Relaxed point defects in PbZrO3 (Pbam)

Each is one defect in a periodic cell, named by the atoms that it adds and removes. Nearby atoms may have rearranged, and its site needn't be the most stable one. Unless it was free, the lattice is the bulk crystal's, which may come from another functional.

One O vacancy (O47Pb16Zr16), loosely relaxed in r2SCAN:
79
Lattice="-5.9167 0 8.221 5.9167 0 8.221 0 11.8255 0" pbc="T T T"
O 0.181 2.769 1.865
O -0.18 9.055 1.859
Zr 1.408 4.426 2.064
Zr -1.408 7.398 2.064
O 0.001 5.914 2.181
Pb 1.132 1.226 3.871
Pb -1.129 10.609 3.87
O -1.437 1.788 4.086
O 1.624 4.149 4.114
O -1.625 7.673 4.114
O 1.438 10.035 4.087
Pb -1.81 4.534 4.165
Pb 1.807 7.291 4.154
O -0.001 0 5.799
O -2.975 5.921 5.816
O 2.967 5.911 5.811
O -0.004 5.91 5.995
O -3.028 0.086 6.105
Zr -1.525 1.484 6.144
Zr 1.526 10.344 6.143
O 3.022 11.748 6.108
Zr 4.351 1.462 6.174
Zr 1.401 4.411 6.156
Zr -1.4 7.418 6.155
Zr -4.351 10.365 6.171
O -2.776 3.111 6.395
O 3.132 3.092 6.426
O -3.127 8.74 6.425
O 2.785 8.725 6.406
O 0.103 2.884 6.503
O -0.099 8.939 6.507
Pb -4.146 7.336 8.15
O -1.197 1.131 8.23
O 4.774 1.1 8.247
Pb -4.664 1.485 8.164
Pb 1.172 1.532 8.209
Pb -1.728 4.363 8.21
Pb 4.148 4.489 8.156
O -4.156 4.752 8.225
O 1.778 4.812 8.215
O -1.778 7.012 8.215
O 4.155 7.068 8.225
Pb 1.729 7.465 8.21
Pb -1.171 10.293 8.21
Pb 4.664 10.331 8.161
O -4.772 10.725 8.244
O 1.195 10.699 8.23
O 0.164 2.837 10.033
O 3.094 3.109 9.976
O -3.095 8.714 9.979
O -0.163 8.986 10.03
O -2.771 3.096 10.072
O 2.773 8.731 10.07
Zr 4.309 1.592 10.244
Zr -4.308 10.233 10.242
Zr -1.539 1.455 10.279
Zr 1.408 4.461 10.274
Zr -1.407 7.364 10.274
Zr 1.539 10.371 10.279
O -3.035 0.028 10.39
O -0.004 5.909 10.423
O 3.03 11.801 10.391
O -0.002 -0.001 10.63
O -2.97 5.916 10.655
O 2.967 5.911 10.654
O -1.326 1.8 12.344
O 1.627 4.085 12.326
Pb -1.841 4.408 12.307
Pb 1.842 7.418 12.309
O -1.628 7.742 12.325
O 1.324 10.026 12.342
Pb 1.131 1.479 12.385
Pb -1.132 10.348 12.384
O -0.002 11.823 14.04
O -0.004 5.909 14.298
Zr 1.413 4.43 14.379
Zr -1.415 7.393 14.377
O 0.183 2.796 14.594
O -0.178 9.025 14.595

One O vacancy (O47Pb16Zr16, charge -2), loosely relaxed in r2SCAN:
79
Lattice="-5.9167 0 8.221 5.9167 0 8.221 0 11.8255 0" pbc="T T T"
O 0.33 8.405 1.734
O 0.236 2.681 1.921
Zr 1.394 4.418 2.062
Zr -1.373 7.387 2.064
O -0.264 5.621 2.154
Pb -1.102 10.703 3.58
Pb 1.183 1.214 3.845
O -1.635 2.034 4.129
O 1.591 4.223 4.115
Pb -1.766 4.553 4.051
O -1.61 7.591 4.107
O 1.4 10.101 4.07
Pb 1.782 7.299 4.249
O 2.97 5.895 5.822
O -3.009 5.945 5.859
O 0.052 5.98 6.002
O 3.017 11.754 5.991
O 0.129 0.172 6.099
Zr -1.55 1.468 6.085
Zr 1.514 10.357 6.144
O -3.11 0.16 6.194
Zr 4.349 1.443 6.181
Zr 1.386 4.426 6.167
Zr -1.407 7.43 6.173
Zr -4.36 10.342 6.178
O 2.749 8.684 6.319
O 3.104 3.075 6.36
O 0.016 2.969 6.494
O -2.852 3.058 6.531
O -3.026 8.832 6.459
O -0.091 8.957 6.51
Pb 1.105 1.441 8.061
Pb -4.562 1.498 8.063
Pb 4.166 4.536 8.133
Pb -1.727 4.313 8.206
O -4.245 4.707 8.239
O 1.756 4.796 8.218
O -1.686 7 8.213
O 4.154 7.034 8.217
Pb -4.162 7.349 8.224
Pb 1.73 7.508 8.234
Pb -1.189 10.253 8.243
O 1.284 10.641 8.243
O -4.744 10.699 8.24
O 4.705 1.148 8.251
O -1.271 1.231 8.254
Pb 4.667 10.482 8.546
O -2.896 8.872 9.862
O 3.175 3.231 10.038
O 2.86 8.767 10.046
O -0.047 8.886 10.003
O 0.182 2.79 10.081
O -2.755 3.133 10.1
Zr -4.328 10.198 10.219
Zr -1.549 1.448 10.288
Zr 4.331 1.659 10.265
Zr 1.382 4.441 10.263
Zr -1.418 7.357 10.274
Zr 1.529 10.373 10.3
O -3.116 0.078 10.408
O 2.961 0.069 10.374
O -0.083 5.831 10.46
O -3.1 6.012 10.56
O 2.856 5.966 10.641
O -0.087 11.735 10.583
O -1.298 1.814 12.346
O 1.603 4.074 12.333
Pb -1.852 4.387 12.346
Pb 1.854 7.388 12.297
O -1.652 7.707 12.318
O 1.357 10.047 12.339
Pb 1.143 1.531 12.381
Pb -1.15 10.363 12.472
O -0.01 11.819 14.015
O -0.076 5.84 14.277
Zr 1.424 4.45 14.378
Zr -1.4 7.421 14.386
O -0.075 8.936 14.493
O 0.197 2.767 14.558

One O vacancy (O47Pb16Zr16, charge -1, atomic moments summing to 0.6 μB), relaxed in r2SCAN:
79
Lattice="-5.9167 0 8.221 5.9167 0 8.221 0 11.8255 0" pbc="T T T"
O 0.114 8.663 1.738
O 0.233 2.695 1.902
Zr 1.406 4.417 2.06
Zr -1.394 7.359 2.058
O -0.166 5.712 2.183
Pb -1.143 10.673 3.736
Pb 1.2 1.256 3.886
O -1.52 1.794 4.098
O 1.606 4.17 4.112
Pb -1.801 4.544 4.115
O -1.613 7.648 4.106
O 1.384 10.034 4.077
Pb 1.793 7.309 4.213
O -2.991 5.929 5.805
O 2.96 5.903 5.81
O 0.025 0.043 5.908
O 0.004 5.929 5.996
O 2.985 11.78 5.994
Zr -1.537 1.473 6.134
Zr 1.515 10.357 6.141
O -3.085 0.133 6.165
Zr 4.347 1.451 6.164
Zr 1.394 4.42 6.156
Zr -1.405 7.428 6.165
Zr -4.369 10.356 6.182
O 2.752 8.691 6.344
O -2.804 3.099 6.44
O 3.123 3.088 6.391
O -3.087 8.776 6.441
O 0.077 2.905 6.488
O -0.09 8.932 6.525
Pb -4.614 1.487 8.104
Pb 4.161 4.507 8.12
O 4.736 1.139 8.23
O -1.217 1.16 8.245
Pb 1.155 1.507 8.163
Pb -1.737 4.367 8.197
O -4.195 4.731 8.227
O 1.767 4.802 8.215
O -1.745 6.999 8.212
O 4.133 7.019 8.217
Pb -4.17 7.397 8.212
Pb 1.734 7.497 8.213
Pb -1.167 10.288 8.224
O -4.73 10.735 8.248
O 1.238 10.685 8.23
Pb 4.695 10.435 8.49
O -2.982 8.818 9.919
O 0.205 2.785 10.041
O 3.147 3.173 10.007
O -0.075 8.909 10
O -2.745 3.128 10.079
O 2.881 8.803 10.058
Zr 4.327 1.629 10.24
Zr -4.315 10.243 10.249
Zr -1.533 1.464 10.285
Zr 1.394 4.456 10.266
Zr -1.412 7.367 10.273
Zr 1.531 10.379 10.292
O -3.082 0.086 10.429
O 2.931 0.075 10.385
O -0.079 5.837 10.432
O -3.053 5.975 10.614
O -0.076 11.749 10.608
O 2.89 5.937 10.671
O -1.297 1.821 12.338
O 1.606 4.064 12.325
Pb -1.841 4.433 12.321
Pb 1.848 7.42 12.329
O -1.635 7.72 12.323
O 1.337 10.036 12.342
Pb 1.161 1.516 12.389
Pb -1.14 10.375 12.429
O -0.016 11.815 14.02
O -0.053 5.869 14.283
Zr 1.412 4.444 14.379
Zr -1.405 7.427 14.391
O 0.199 2.776 14.566
O -0.098 8.955 14.57

One O vacancy (O47Pb16Zr16, charge -4), loosely relaxed in r2SCAN:
79
Lattice="-5.9167 0 8.221 5.9167 0 8.221 0 11.8255 0" pbc="T T T"
O 0.076 2.972 1.767
O -0.06 8.83 1.755
Zr 1.434 4.474 2.045
Zr -1.435 7.348 2.044
Zr -1.329 1.336 2.088
O -0.013 5.897 2.112
Zr 1.32 10.479 2.082
Pb 1.219 1.261 4.039
Pb -1.822 4.333 4.024
O -1.35 1.83 4.133
O 1.549 4.19 4.093
Pb 1.83 7.481 4.06
O -1.541 7.633 4.091
O 1.321 9.998 4.134
Pb -1.212 10.55 4.062
O 0.004 0.008 5.785
O -2.95 5.905 5.772
O 2.966 5.915 5.768
O -2.95 0.044 5.96
O 2.954 11.779 5.951
Zr 4.354 1.45 6.145
Zr 1.417 4.432 6.147
Zr -1.415 7.389 6.146
Zr -4.354 10.378 6.146
Zr -1.524 1.508 6.189
O 3.151 3.142 6.245
O 0.02 5.93 6.179
O -3.153 8.683 6.227
Zr 1.523 10.322 6.19
O -2.726 3.166 6.313
O 2.712 8.647 6.287
O 0.129 2.888 6.527
O -0.137 8.949 6.53
O -1.155 1.093 8.218
O 4.443 1.478 8.17
Pb -1.78 4.446 8.203
O 1.821 4.702 8.214
O -4.15 4.778 8.193
O -1.817 7.138 8.214
O 4.146 7.053 8.19
Pb 1.773 7.379 8.194
O -4.419 10.338 8.173
O 1.148 10.735 8.214
Pb 1.254 1.532 8.268
Pb 4.248 4.119 8.308
Pb -4.252 7.717 8.317
Pb -1.258 10.281 8.266
Pb -4.644 1.298 8.585
Pb 4.605 10.511 8.604
O 0.183 2.825 10.009
O -2.814 3.051 10.047
O 2.846 8.808 10.044
O -0.164 8.984 9.996
O 3.18 3.077 10.145
O -3.165 8.766 10.152
O 2.919 0.016 10.327
Zr -1.517 1.449 10.273
Zr 1.436 4.451 10.256
O -0.009 5.904 10.318
Zr -1.443 7.379 10.258
Zr 1.507 10.375 10.273
O -2.952 0.012 10.363
O -2.936 5.907 10.598
O 2.925 5.929 10.598
O -0.012 11.817 10.615
O -1.287 1.794 12.296
O 1.637 4.09 12.306
O -1.624 7.734 12.309
O 1.292 10.033 12.297
Pb 1.147 1.548 12.422
Pb -1.15 10.287 12.432
Pb -1.822 4.425 12.451
Pb 1.823 7.397 12.467
O 0.002 0.002 14.097
O 0.012 5.922 14.145
O 0.124 2.877 14.41
Zr 1.417 4.437 14.406
Zr -1.407 7.387 14.405
O -0.131 8.961 14.42

One O vacancy (O47Pb16Zr16, charge -3, atomic moments summing to 0.6 μB), loosely relaxed in r2SCAN:
79
Lattice="-5.9167 0 8.221 5.9167 0 8.221 0 11.8255 0" pbc="T T T"
O 0.274 8.475 1.795
O 0.208 2.684 1.964
Zr 1.396 4.396 2.064
Zr -1.392 7.369 2.07
O -0.266 5.623 2.168
Pb -1.046 10.77 3.505
Pb 1.191 1.231 3.836
Pb -1.777 4.493 4.02
O -1.652 1.957 4.132
O 1.616 4.32 4.109
O -1.639 7.6 4.108
O 1.891 9.912 4.115
Pb 1.78 7.286 4.188
O 2.957 5.916 5.872
O -3.034 5.954 5.85
O 0 5.936 6.028
O 2.962 11.81 6.036
O 0.092 0.106 6.097
Zr -1.521 1.452 6.108
Zr 1.522 10.328 6.097
Zr 4.37 1.425 6.164
Zr 1.362 4.427 6.174
Zr -1.408 7.43 6.166
Zr -4.362 10.34 6.186
O -3.105 0.156 6.262
O 3.157 3.127 6.275
O -0.002 2.968 6.413
O -2.864 3.046 6.536
O 2.806 8.707 6.463
O -3.013 8.835 6.453
O -0.043 8.912 6.492
Pb -4.549 1.471 8.018
Pb 1.184 1.362 8.108
Pb 4.178 4.506 8.136
O 4.654 1.196 8.243
Pb -1.732 4.314 8.184
O -4.252 4.709 8.235
O 1.75 4.712 8.221
O -1.686 6.995 8.207
O 4.195 6.987 8.236
Pb 1.734 7.55 8.247
Pb -1.164 10.271 8.247
O 1.286 10.634 8.231
O -1.251 1.258 8.26
Pb -4.137 7.362 8.298
O -4.745 10.659 8.257
Pb 4.67 10.509 8.523
O -2.875 8.893 9.826
O 2.886 8.805 9.994
O -0.023 8.868 10.013
O 0.233 2.737 10.13
O -2.748 3.155 10.087
O 3.223 3.286 10.098
O 2.533 0.41 10.212
Zr -1.547 1.454 10.286
Zr 4.283 1.599 10.257
Zr 1.382 4.442 10.261
Zr -1.413 7.352 10.271
Zr -4.312 10.22 10.279
Zr 1.544 10.412 10.308
O -3.159 0.135 10.377
O -0.11 5.803 10.444
O -3.181 6.111 10.464
O -0.201 11.653 10.547
O 2.822 5.986 10.656
Pb 1.192 1.534 12.289
O -1.3 1.8 12.336
O 1.61 4.049 12.335
O -1.687 7.691 12.317
O 1.398 10.116 12.334
Pb 1.848 7.393 12.35
Pb -1.845 4.344 12.485
Pb -1.186 10.315 12.471
O -0.017 11.816 14.077
O -0.105 5.806 14.245
Zr 1.418 4.444 14.384
Zr -1.418 7.416 14.411
O -0.03 8.881 14.413
O 0.175 2.794 14.581

One O vacancy (O47Pb16Zr16, charge +2), relaxed in HSE06:
79
Lattice="-5.9167 0 8.221 5.9167 0 8.221 0 11.8255 0" pbc="T T T"
O 0.233 2.693 1.897
O -0.233 9.132 1.895
Zr 1.401 4.423 2.056
Zr -1.401 7.402 2.057
O 0 5.912 2.177
O -1.198 1.501 4.031
O 1.197 10.323 4.03
O 1.638 4.063 4.112
O -1.637 7.762 4.113
Pb -1.849 4.556 4.159
Pb 1.849 7.269 4.155
Pb 1.198 1.633 4.289
Pb -1.199 10.195 4.288
O -2.955 5.919 5.794
O 2.955 5.906 5.795
O 0 5.913 5.955
O -0.001 -0.001 6.085
O 2.971 0.019 6.088
Zr -1.562 1.422 6.124
Zr 1.562 10.403 6.124
O -2.971 11.806 6.09
Zr 4.396 1.467 6.204
Zr 1.423 4.469 6.181
Zr -1.423 7.356 6.182
Zr -4.397 10.357 6.204
O 0.217 2.793 6.267
O -2.764 3.085 6.305
O 2.763 8.74 6.307
O -0.218 9.032 6.266
O 3.144 3.085 6.402
O -3.146 8.739 6.401
Pb 4.128 4.506 8.132
Pb -4.128 7.319 8.134
O -1.259 1.319 8.216
Pb -4.65 1.514 8.176
Pb 1.098 1.515 8.189
Pb -1.771 4.268 8.229
O -4.125 4.709 8.223
O 1.764 4.772 8.213
O -1.763 7.054 8.214
O 4.126 7.116 8.223
Pb 1.772 7.558 8.23
Pb -1.097 10.311 8.19
Pb 4.648 10.308 8.177
O 1.259 10.507 8.215
O 4.82 1.093 8.284
O -4.82 10.731 8.283
O 3.094 3.107 10.04
O -3.093 8.718 10.04
O 0.163 2.842 10.087
O -2.759 3.117 10.102
O 2.761 8.71 10.101
O -0.162 8.984 10.086
Zr 4.285 1.614 10.241
Zr -4.284 10.211 10.24
O -3.087 0.046 10.322
Zr -1.592 1.43 10.283
Zr 1.388 4.46 10.276
Zr -1.387 7.366 10.277
Zr 1.592 10.395 10.283
O 3.087 11.779 10.321
O -0.001 5.912 10.418
O 0 0 10.536
O -2.991 5.906 10.665
O 2.989 5.922 10.665
Pb 1.064 1.51 12.331
O -1.34 1.758 12.344
O 1.606 4.131 12.327
Pb -1.813 4.393 12.258
Pb 1.814 7.433 12.264
O -1.608 7.695 12.327
O 1.34 10.068 12.343
Pb -1.063 10.318 12.332
O 0 0 14.047
Zr 1.406 4.43 14.364
O 0.001 5.914 14.359
Zr -1.406 7.396 14.364
O 0.185 2.812 14.591
O -0.187 9.015 14.591

One O vacancy (O47Pb16Zr16, charge +1, atomic moments summing to 0.4 μB), relaxed in HSE06:
79
Lattice="-5.9167 0 8.221 5.9167 0 8.221 0 11.8255 0" pbc="T T T"
O 0.192 2.757 1.873
O -0.184 9.058 1.863
Zr 1.403 4.434 2.062
Zr -1.402 7.389 2.063
O -0.001 5.91 2.203
Pb 1.129 1.471 4.125
O -1.314 1.703 4.072
O 1.638 4.062 4.111
O -1.636 7.758 4.111
O 1.317 10.117 4.072
Pb -1.126 10.39 4.098
Pb -1.839 4.52 4.175
Pb 1.838 7.308 4.164
O -2.963 5.923 5.801
O 2.957 5.906 5.799
O -0.007 11.819 5.87
O -0.005 5.908 5.967
O -2.977 0.008 6.057
O 2.966 0.002 6.059
Zr 1.553 10.371 6.149
Zr -1.555 1.454 6.151
Zr 4.373 1.463 6.187
Zr 1.408 4.442 6.166
Zr -1.406 7.389 6.164
Zr -4.373 10.362 6.185
O -2.766 3.101 6.35
O 0.18 2.817 6.361
O 3.144 3.091 6.414
O -3.14 8.737 6.416
O 2.774 8.732 6.358
O -0.166 8.995 6.383
O -1.216 1.205 8.218
Pb -4.703 1.515 8.215
Pb 1.138 1.547 8.208
Pb -1.777 4.33 8.228
Pb 4.123 4.46 8.154
O -4.144 4.72 8.225
O 1.761 4.776 8.212
O -1.763 7.043 8.213
O 4.143 7.098 8.224
Pb -4.121 7.365 8.152
Pb 1.778 7.499 8.228
Pb -1.134 10.276 8.206
Pb 4.705 10.301 8.214
O 1.217 10.631 8.219
O 4.772 1.12 8.26
O -4.771 10.707 8.258
O 3.097 3.096 10.004
O -3.095 8.729 10.005
O 0.165 2.837 10.059
O -2.768 3.098 10.079
O 2.774 8.733 10.076
O -0.162 8.983 10.052
Zr -1.563 1.444 10.281
Zr 4.293 1.58 10.255
Zr 1.398 4.459 10.28
Zr -1.398 7.365 10.279
Zr -4.291 10.246 10.254
Zr 1.561 10.382 10.28
O -3.042 0.03 10.374
O -0.003 5.909 10.413
O 3.033 11.802 10.38
O -0.004 11.824 10.603
O -2.979 5.908 10.653
O 2.972 5.92 10.652
O -1.342 1.779 12.342
O 1.618 4.114 12.328
Pb -1.837 4.403 12.292
Pb 1.841 7.421 12.295
O -1.621 7.711 12.327
O 1.338 10.047 12.341
Pb 1.091 1.484 12.359
Pb -1.092 10.343 12.358
O -0.004 11.822 14.039
O -0.004 5.91 14.312
Zr 1.403 4.435 14.374
Zr -1.405 7.389 14.373
O 0.183 2.809 14.598
O -0.179 9.011 14.6

One O vacancy (O47Pb16Zr16), relaxed in HSE06:
79
Lattice="-5.9167 0 8.221 5.9167 0 8.221 0 11.8255 0" pbc="T T T"
O 0.169 2.777 1.883
O -0.168 9.047 1.877
Zr 1.398 4.429 2.066
Zr -1.399 7.395 2.065
O 0 5.913 2.178
Pb 1.11 1.226 3.864
Pb -1.108 10.608 3.864
O -1.427 1.762 4.085
O 1.628 4.184 4.116
O -1.629 7.638 4.115
O 1.429 10.063 4.086
Pb -1.842 4.538 4.166
Pb 1.839 7.287 4.155
O -0.001 0 5.805
O -2.975 5.915 5.837
O 2.968 5.917 5.833
O -0.004 5.91 6.007
O -3.02 0.072 6.108
Zr -1.534 1.478 6.139
Zr 1.535 10.35 6.139
O 3.015 11.761 6.109
Zr 4.343 1.461 6.174
Zr 1.388 4.418 6.156
Zr -1.387 7.409 6.156
Zr -4.342 10.366 6.173
O -2.786 3.099 6.387
O 3.125 3.089 6.408
O -3.121 8.739 6.407
O 2.793 8.735 6.396
O 0.1 2.886 6.484
O -0.096 8.938 6.488
Pb -4.106 7.346 8.146
O 4.759 1.131 8.246
O -1.209 1.159 8.229
Pb -4.708 1.49 8.168
Pb 1.134 1.55 8.208
Pb -1.768 4.341 8.21
Pb 4.108 4.479 8.152
O -4.167 4.724 8.228
O 1.765 4.79 8.214
O -1.764 7.035 8.214
O 4.165 7.097 8.227
Pb 1.769 7.487 8.211
Pb -1.132 10.275 8.21
Pb 4.707 10.325 8.165
O -4.757 10.694 8.244
O 1.208 10.67 8.23
O 0.157 2.839 10.046
O 3.087 3.107 9.988
O -3.088 8.718 9.99
O -0.156 8.983 10.044
O -2.78 3.089 10.09
O 2.782 8.74 10.087
Zr 4.297 1.591 10.246
Zr -4.297 10.235 10.246
Zr -1.551 1.448 10.278
Zr 1.399 4.462 10.275
Zr -1.399 7.364 10.275
Zr 1.552 10.378 10.278
O -3.036 0.025 10.388
O -0.003 5.91 10.414
O 3.033 11.802 10.389
O -2.97 5.915 10.634
O 2.964 5.914 10.633
O -0.002 11.824 10.61
O -1.331 1.768 12.344
O 1.627 4.111 12.329
Pb -1.87 4.404 12.301
Pb 1.87 7.422 12.304
O -1.629 7.716 12.328
O 1.33 10.057 12.343
Pb 1.1 1.482 12.388
Pb -1.101 10.345 12.386
O -0.002 11.823 14.062
O -0.003 5.911 14.301
Zr 1.402 4.436 14.381
Zr -1.406 7.388 14.379
O 0.18 2.798 14.583
O -0.177 9.024 14.583

One O vacancy (O47Pb16Zr16, charge -1, atomic moments summing to 0.6 μB), relaxed in HSE06:
79
Lattice="-5.9167 0 8.221 5.9167 0 8.221 0 11.8255 0" pbc="T T T"
O 0.104 8.684 1.763
O 0.217 2.701 1.915
Zr 1.398 4.413 2.064
Zr -1.383 7.356 2.057
O -0.157 5.715 2.167
Pb -1.118 10.677 3.708
Pb 1.176 1.25 3.877
O -1.508 1.778 4.098
O 1.613 4.196 4.115
Pb -1.831 4.547 4.115
O -1.617 7.615 4.109
O 1.372 10.068 4.069
Pb 1.828 7.306 4.217
O -2.994 5.922 5.826
O 2.958 5.906 5.832
O 0.023 0.048 5.929
O 0 5.927 6.01
O 2.975 11.793 5.996
Zr -1.548 1.469 6.133
Zr 1.514 10.366 6.134
O -3.075 0.114 6.171
Zr 4.338 1.452 6.163
Zr 1.381 4.426 6.157
Zr -1.397 7.422 6.168
Zr -4.365 10.354 6.188
O 2.762 8.707 6.331
O -2.815 3.089 6.435
O 3.122 3.09 6.373
O -3.087 8.771 6.433
O 0.072 2.908 6.468
O -0.09 8.933 6.507
Pb -4.657 1.495 8.106
Pb 4.122 4.508 8.113
O -1.233 1.19 8.247
O 4.722 1.163 8.23
Pb 1.113 1.522 8.155
Pb -1.779 4.345 8.201
O -4.206 4.696 8.23
O 1.755 4.778 8.214
O -1.738 7.024 8.213
O 4.142 7.044 8.215
Pb -4.136 7.4 8.216
Pb 1.773 7.523 8.208
Pb -1.127 10.268 8.223
O 1.252 10.649 8.228
O -4.722 10.701 8.253
Pb 4.72 10.452 8.51
O -2.98 8.8 9.938
O 3.141 3.174 10.019
O -0.073 8.911 10.016
O 0.198 2.793 10.058
O -2.757 3.109 10.091
O 2.886 8.803 10.066
Zr 4.31 1.631 10.244
Zr -4.284 10.239 10.246
Zr -1.542 1.456 10.288
Zr 1.39 4.458 10.268
Zr -1.4 7.359 10.273
Zr 1.545 10.381 10.292
O -3.08 0.077 10.421
O 2.94 0.071 10.378
O -0.064 5.845 10.421
O -3.044 5.96 10.592
O -0.067 11.755 10.59
O 2.889 5.936 10.656
O -1.304 1.79 12.339
O 1.61 4.085 12.329
Pb -1.871 4.426 12.326
Pb 1.881 7.425 12.328
O -1.64 7.686 12.321
O 1.348 10.074 12.344
Pb 1.136 1.523 12.394
Pb -1.098 10.376 12.437
O -0.015 11.819 14.041
O -0.049 5.873 14.288
Zr 1.402 4.45 14.381
Zr -1.393 7.427 14.387
O -0.092 8.953 14.537
O 0.195 2.781 14.558

One O vacancy (O47Pb16Zr16, charge -2), relaxed in HSE06:
79
Lattice="-5.9167 0 8.221 5.9167 0 8.221 0 11.8255 0" pbc="T T T"
O 0.32 8.42 1.744
O 0.224 2.683 1.94
Zr 1.391 4.413 2.064
Zr -1.355 7.373 2.064
O -0.242 5.63 2.153
Pb -1.082 10.722 3.551
Pb 1.163 1.202 3.831
O -1.647 2.022 4.13
O 1.609 4.251 4.117
Pb -1.79 4.54 4.056
O -1.619 7.569 4.107
O 1.392 10.134 4.065
Pb 1.817 7.29 4.239
O 2.966 5.902 5.847
O -3.005 5.936 5.877
O 0.036 5.967 6.005
O 2.993 11.775 6.009
O 0.111 0.162 6.134
Zr -1.566 1.464 6.086
Zr 1.516 10.358 6.137
O -3.103 0.145 6.2
Zr 4.337 1.44 6.18
Zr 1.371 4.437 6.17
Zr -1.401 7.422 6.173
Zr -4.352 10.338 6.182
O 3.113 3.087 6.339
O 2.759 8.699 6.307
O -3.035 8.818 6.44
O 0.023 2.963 6.466
O -2.859 3.054 6.525
O -0.089 8.952 6.496
Pb 1.067 1.443 8.047
Pb -4.597 1.501 8.046
Pb 4.13 4.542 8.131
O 4.7 1.168 8.25
Pb -1.764 4.282 8.207
O -4.249 4.683 8.24
O 1.746 4.768 8.217
O -1.678 7.038 8.214
O 4.161 7.055 8.216
Pb 1.768 7.531 8.234
Pb -1.14 10.227 8.242
O 1.291 10.6 8.239
O -4.736 10.665 8.24
O -1.282 1.282 8.252
Pb -4.127 7.347 8.252
Pb 4.693 10.496 8.568
O -2.896 8.859 9.891
O 3.165 3.224 10.039
O -0.046 8.893 10.02
O 0.169 2.804 10.114
O -2.769 3.119 10.108
O 2.863 8.762 10.063
Zr -4.304 10.2 10.218
Zr -1.554 1.444 10.286
Zr 4.32 1.659 10.269
Zr 1.376 4.441 10.266
Zr -1.4 7.35 10.274
Zr 1.541 10.379 10.298
O -3.12 0.08 10.394
O 2.971 0.064 10.37
O -0.06 5.849 10.45
O -3.091 6.004 10.531
O 2.865 5.955 10.63
O -0.075 11.748 10.555
O -1.311 1.781 12.346
O 1.612 4.096 12.337
Pb 1.885 7.387 12.285
O -1.662 7.67 12.318
O 1.353 10.093 12.338
Pb 1.116 1.547 12.383
Pb -1.88 4.367 12.368
Pb -1.107 10.361 12.484
O -0.014 11.822 14.039
O -0.068 5.853 14.289
Zr 1.415 4.459 14.379
Zr -1.393 7.422 14.383
O 0.19 2.775 14.544
O -0.08 8.943 14.454

One O vacancy (O47Pb16Zr16, charge -3, atomic moments summing to 0.6 μB), relaxed in HSE06:
79
Lattice="-5.9167 0 8.221 5.9167 0 8.221 0 11.8255 0" pbc="T T T"
O 0.265 8.494 1.812
O 0.191 2.695 1.979
Zr 1.39 4.396 2.063
Zr -1.376 7.365 2.072
O -0.248 5.636 2.164
Pb -1.028 10.789 3.476
Pb 1.173 1.226 3.811
Pb -1.795 4.481 4.012
O -1.659 1.942 4.13
O 1.632 4.338 4.109
O -1.644 7.576 4.109
O 1.892 9.916 4.113
Pb 1.814 7.289 4.185
O -3.028 5.943 5.87
O 2.965 5.907 5.896
O -0.001 5.935 6.027
O 2.951 11.814 6.047
O 0.084 0.103 6.132
Zr -1.53 1.447 6.107
Zr 1.526 10.327 6.087
Zr 4.359 1.419 6.164
Zr 1.345 4.433 6.175
Zr -1.399 7.424 6.168
Zr -4.354 10.335 6.19
O -3.097 0.143 6.266
O 3.149 3.121 6.262
O -0.002 2.965 6.392
O -3.022 8.821 6.423
O -2.874 3.035 6.536
O 2.812 8.713 6.457
O -0.044 8.918 6.473
Pb -4.572 1.472 7.982
Pb 1.153 1.357 8.1
Pb 4.141 4.522 8.13
O 4.635 1.213 8.244
Pb -1.771 4.28 8.186
O -4.255 4.685 8.235
O 1.736 4.683 8.22
O -1.673 7.041 8.206
O 4.199 7.014 8.237
Pb 1.771 7.579 8.25
Pb -1.115 10.251 8.248
O 1.292 10.603 8.232
O -1.261 1.301 8.259
Pb -4.103 7.354 8.323
O -4.732 10.625 8.257
Pb 4.697 10.517 8.543
O -2.876 8.88 9.848
O 2.883 8.8 10.016
O -0.025 8.878 10.035
O -2.764 3.14 10.088
O 3.214 3.29 10.101
O 2.537 0.411 10.217
O 0.221 2.748 10.163
Zr -1.556 1.449 10.285
Zr 4.267 1.611 10.252
Zr 1.374 4.446 10.264
Zr -1.396 7.351 10.27
Zr -4.284 10.218 10.277
Zr 1.552 10.419 10.311
O -3.159 0.131 10.371
O -0.092 5.818 10.432
O -3.17 6.105 10.436
O -0.195 11.664 10.525
O 2.829 5.978 10.646
Pb 1.169 1.55 12.275
O -1.315 1.761 12.338
O 1.618 4.066 12.338
Pb 1.882 7.393 12.348
O -1.694 7.658 12.319
O 1.386 10.157 12.335
Pb -1.872 4.33 12.508
Pb -1.153 10.314 12.478
O -0.016 11.819 14.112
O -0.093 5.822 14.261
Zr 1.409 4.452 14.383
Zr -1.407 7.416 14.409
O -0.041 8.892 14.385
O 0.166 2.799 14.566
